Relaxed structures: Fm-3m VH2(111) on Fm-3m Li3Sb(111)

9 cells of VH2(111) on 4 of Li3Sb(111), with [01-1] along [10-1]; the film is strained by +4.0% and +4.0% in the plane and −2.6% along its normal. The learned potential PET-MAD placed the film on the substrate, for up to three pairs of terminations. DFT then relaxed up to 6 Å on each side of the interface, with the rest of the substrate held and the rest of the film rigid, and the same atoms of each slab alone.

The interface (72 H, 72 Li, 24 Sb and 36 V atoms), relaxed in r2SCAN+rVV10:
204
Lattice="-9.2287 0 0 4.6144 -7.9923 0 0 0 44.8" pbc="T T F"
Li 2.293 -4.01 6.781
Li -0.014 -0.013 6.781
Li -2.163 -6.582 7.205
Li -4.47 -2.586 7.205
Li 2.133 -6.767 7.313
Li -0.175 -2.771 7.313
Sb -4.688 -5.374 7.933
Sb -6.995 -1.378 7.933
Sb 0.051 -5.304 8.192
Sb -2.256 -1.308 8.192
Li -2.347 -4.027 8.817
Li -4.654 -0.03 8.817
Li -4.604 -7.988 9.219
Li -6.911 -3.992 9.219
Li 2.213 -6.719 10.02
Li -0.094 -2.723 10.02
Li -2.199 -6.615 10.071
Li -4.506 -2.619 10.071
Li -4.626 -5.342 10.881
Li -6.934 -1.346 10.881
Li 0.023 -5.318 10.981
Li -2.284 -1.322 10.981
Sb -2.307 -3.996 11.888
Sb 2.307 -3.996 11.888
Sb -4.614 0 11.888
Sb 0 0 11.888
Li -2.307 -6.66 12.829
Li 2.307 -6.66 12.829
Li -4.614 -2.664 12.829
Li 0 -2.664 12.829
Li -4.614 -5.328 13.771
Li 0 -5.328 13.771
Li -6.921 -1.332 13.771
Li -2.307 -1.332 13.771
Li -2.307 -3.996 14.713
Li 2.307 -3.996 14.713
Li -4.614 0 14.713
Li 0 0 14.713
Sb -2.307 -6.66 15.655
Sb 2.307 -6.66 15.655
Sb -4.614 -2.664 15.655
Sb 0 -2.664 15.655
Li -4.614 -5.328 16.597
Li 0 -5.328 16.597
Li -6.921 -1.332 16.597
Li -2.307 -1.332 16.597
Li -2.307 -3.996 17.539
Li 2.307 -3.996 17.539
Li -4.614 0 17.539
Li 0 0 17.539
Li -2.307 -6.66 18.481
Li 2.307 -6.66 18.481
Li -4.614 -2.664 18.481
Li 0 -2.664 18.481
Sb -4.614 -5.328 19.423
Sb 0 -5.328 19.423
Sb -6.921 -1.332 19.423
Sb -2.307 -1.332 19.423
Li -2.307 -3.996 20.365
Li 2.307 -3.996 20.365
Li -4.614 0 20.365
Li 0 0 20.365
Li -2.307 -6.66 21.307
Li 2.307 -6.66 21.307
Li -4.614 -2.664 21.307
Li 0 -2.664 21.307
Li -4.614 -5.328 22.248
Li 0 -5.328 22.248
Li -6.921 -1.332 22.248
Li -2.307 -1.332 22.248
Sb -0.009 -7.979 23.099
Sb -2.303 -4.002 23.097
Sb 2.296 -3.998 23.134
Sb -4.593 -7.972 23.194
Li -2.246 -6.613 24.03
Li 2.246 -6.609 24.014
Li 0.006 -2.725 24.014
Li -4.649 -2.674 24.144
Li -0.006 -5.319 25.158
Li -4.603 -5.973 25.375
Li -7.486 -0.978 25.376
Li -1.532 -0.873 25.356
Li -2.401 -3.833 25.754
Li -4.532 -0.147 25.754
Li -6.876 -3.955 25.919
Sb 2.247 -6.685 26.899
Sb -0.06 -2.688 26.895
Sb -2.244 -6.611 27.052
Sb -4.59 -2.636 27.078
Li -4.512 -7.92 27.828
Li 0.338 -5.118 27.947
Li -5.227 -5.03 28.031
Li -6.979 -1.968 28.03
Li -2.339 -1.338 28.02
Li -0.189 -7.881 28.181
Li -2.328 -4.197 28.181
H 2.135 -7.738 29.848
H -4.052 -7.645 29.812
H -5.499 -4.982 29.808
H 0.554 -4.987 29.755
H -7.082 -2.236 29.806
H -1.037 -2.242 29.847
H -0.884 -7.663 29.902
H -2.486 -4.894 29.904
H -3.933 -2.249 29.942
V 2.136 -5.915 30.361
V 0.542 -3.154 30.36
V -5.482 -3.146 30.395
V -3.973 -5.877 30.534
V -0.979 -5.87 30.477
V -7.094 -0.466 30.528
V -0.935 -0.52 30.603
V -2.482 -3.143 30.658
V -3.981 -0.549 30.661
H -2.471 -6.73 30.938
H 0.599 -6.726 30.942
H 3.673 -6.728 30.936
H -0.93 -4.075 30.943
H 2.133 -4.073 30.851
H 0.607 -1.412 30.936
H -4.019 -4.081 30.959
H -5.566 -1.404 30.957
H -2.447 -1.392 31.039
H 2.142 -5.836 32.142
H 0.619 -3.195 32.142
H -0.925 -5.846 32.227
H -5.566 -3.195 32.172
H -4.02 -5.843 32.263
H -7.086 -0.534 32.258
H -0.925 -0.52 32.319
H -2.466 -3.203 32.367
H -4.02 -0.514 32.369
V -2.479 -6.734 32.734
V 0.615 -6.706 32.724
V 3.661 -6.715 32.726
V -4.045 -4.072 32.743
V -0.899 -4.077 32.726
V 2.135 -4.077 32.674
V -5.571 -1.434 32.742
V 0.613 -1.434 32.727
V -2.473 -1.41 32.782
H -4.016 -7.63 33.284
H -0.934 -7.623 33.282
H 2.142 -7.601 33.286
H -5.58 -4.953 33.269
H -2.468 -4.961 33.282
H 0.63 -4.948 33.267
H -7.094 -2.33 33.269
H -4.032 -2.308 33.291
H -0.909 -2.312 33.286
H -2.448 -6.754 34.552
H 0.629 -6.754 34.552
H 3.705 -6.754 34.552
H -3.986 -4.09 34.552
H -0.909 -4.09 34.552
H 2.167 -4.09 34.552
H -5.524 -1.425 34.552
H -2.448 -1.425 34.552
H 0.629 -1.425 34.552
V -3.986 -7.64 35.089
V -0.91 -7.64 35.089
V 2.166 -7.64 35.089
V -5.524 -4.976 35.089
V -2.448 -4.976 35.089
V 0.628 -4.976 35.089
V -7.063 -2.312 35.089
V -3.986 -2.312 35.089
V -0.91 -2.312 35.089
H -3.985 -5.865 35.605
H -0.909 -5.865 35.605
H 2.167 -5.865 35.605
H -5.523 -3.201 35.605
H -2.447 -3.201 35.605
H 0.629 -3.201 35.605
H -7.061 -0.537 35.605
H -3.985 -0.537 35.605
H -0.909 -0.537 35.605
H -3.965 -7.635 36.924
H -0.889 -7.635 36.924
H 2.187 -7.635 36.924
H -5.503 -4.971 36.924
H -2.427 -4.971 36.924
H 0.649 -4.971 36.924
H -7.042 -2.307 36.924
H -3.965 -2.307 36.924
H -0.889 -2.307 36.924
V -3.962 -5.858 37.336
V -0.886 -5.858 37.336
V 2.191 -5.858 37.336
V -5.5 -3.193 37.336
V -2.424 -3.193 37.336
V 0.653 -3.193 37.336
V -7.038 -0.529 37.336
V -3.962 -0.529 37.336
V -0.886 -0.529 37.336
H -2.424 -6.746 38.049
H 0.652 -6.746 38.049
H 3.728 -6.746 38.049
H -3.962 -4.082 38.049
H -0.886 -4.082 38.049
H 2.19 -4.082 38.049
H -5.5 -1.417 38.049
H -2.424 -1.417 38.049
H 0.652 -1.417 38.049

The strained slab of Fm-3m VH2(111) alone (72 H and 36 V atoms), relaxed in r2SCAN+rVV10:
108
Lattice="-9.2287 0 0 4.6144 -7.9923 0 0 0 21.6" pbc="T T F"
H -4.02 -7.609 6.643
H -0.943 -7.609 6.644
H 2.133 -7.61 6.643
H -5.558 -4.945 6.644
H -2.481 -4.946 6.643
H 0.595 -4.945 6.643
H -7.096 -2.281 6.643
H -4.02 -2.281 6.643
H -0.943 -2.281 6.643
V -4.019 -5.834 7.402
V -0.943 -5.834 7.402
V 2.134 -5.834 7.402
V -5.557 -3.17 7.402
V -2.481 -3.17 7.402
V 0.596 -3.169 7.402
V -7.095 -0.506 7.402
V -4.019 -0.505 7.402
V -0.943 -0.505 7.402
H -2.482 -6.721 7.818
H 0.594 -6.721 7.819
H 3.67 -6.721 7.818
H -4.021 -4.057 7.819
H -0.944 -4.056 7.818
H 2.132 -4.057 7.819
H -5.559 -1.392 7.819
H -2.482 -1.393 7.819
H 0.594 -1.393 7.819
H -4.018 -5.834 9.128
H -0.942 -5.835 9.128
H 2.134 -5.835 9.128
H -5.556 -3.171 9.128
H -2.48 -3.171 9.128
H 0.596 -3.171 9.128
H -7.094 -0.506 9.128
H -4.018 -0.506 9.128
H -0.942 -0.506 9.128
V -2.484 -6.72 9.621
V 0.592 -6.721 9.62
V 3.669 -6.72 9.62
V -4.022 -4.056 9.62
V -0.946 -4.056 9.621
V 2.13 -4.056 9.62
V -5.56 -1.392 9.62
V -2.484 -1.392 9.621
V 0.592 -1.392 9.62
H -4.021 -7.609 10.16
H -0.945 -7.609 10.16
H 2.131 -7.609 10.16
H -5.56 -4.945 10.16
H -2.483 -4.945 10.16
H 0.593 -4.945 10.16
H -7.098 -2.281 10.16
H -4.022 -2.281 10.16
H -0.945 -2.281 10.16
H -2.466 -6.73 11.431
H 0.611 -6.73 11.431
H 3.687 -6.73 11.431
H -4.004 -4.066 11.431
H -0.928 -4.066 11.431
H 2.149 -4.066 11.431
H -5.542 -1.401 11.431
H -2.466 -1.401 11.431
H 0.611 -1.401 11.431
V -4.005 -7.616 11.967
V -0.928 -7.616 11.967
V 2.148 -7.616 11.967
V -5.543 -4.952 11.967
V -2.466 -4.952 11.967
V 0.61 -4.952 11.967
V -7.081 -2.288 11.967
V -4.005 -2.288 11.967
V -0.928 -2.288 11.967
H -4.003 -5.841 12.484
H -0.927 -5.841 12.484
H 2.149 -5.841 12.484
H -5.541 -3.176 12.484
H -2.465 -3.176 12.484
H 0.611 -3.176 12.484
H -7.08 -0.512 12.484
H -4.003 -0.512 12.484
H -0.927 -0.512 12.484
H -3.984 -7.611 13.803
H -0.907 -7.611 13.803
H 2.169 -7.611 13.803
H -5.522 -4.947 13.803
H -2.445 -4.947 13.803
H 0.631 -4.947 13.803
H -7.06 -2.283 13.803
H -3.983 -2.283 13.803
H -0.907 -2.283 13.803
V -3.98 -5.833 14.215
V -0.904 -5.833 14.215
V 2.172 -5.833 14.215
V -5.518 -3.169 14.215
V -2.442 -3.169 14.215
V 0.634 -3.169 14.215
V -7.056 -0.505 14.215
V -3.98 -0.505 14.215
V -0.904 -0.505 14.215
H -2.442 -6.721 14.928
H 0.634 -6.721 14.928
H 3.71 -6.721 14.928
H -3.981 -4.057 14.928
H -0.904 -4.057 14.928
H 2.172 -4.057 14.928
H -5.519 -1.393 14.928
H -2.442 -1.393 14.928
H 0.634 -1.393 14.928
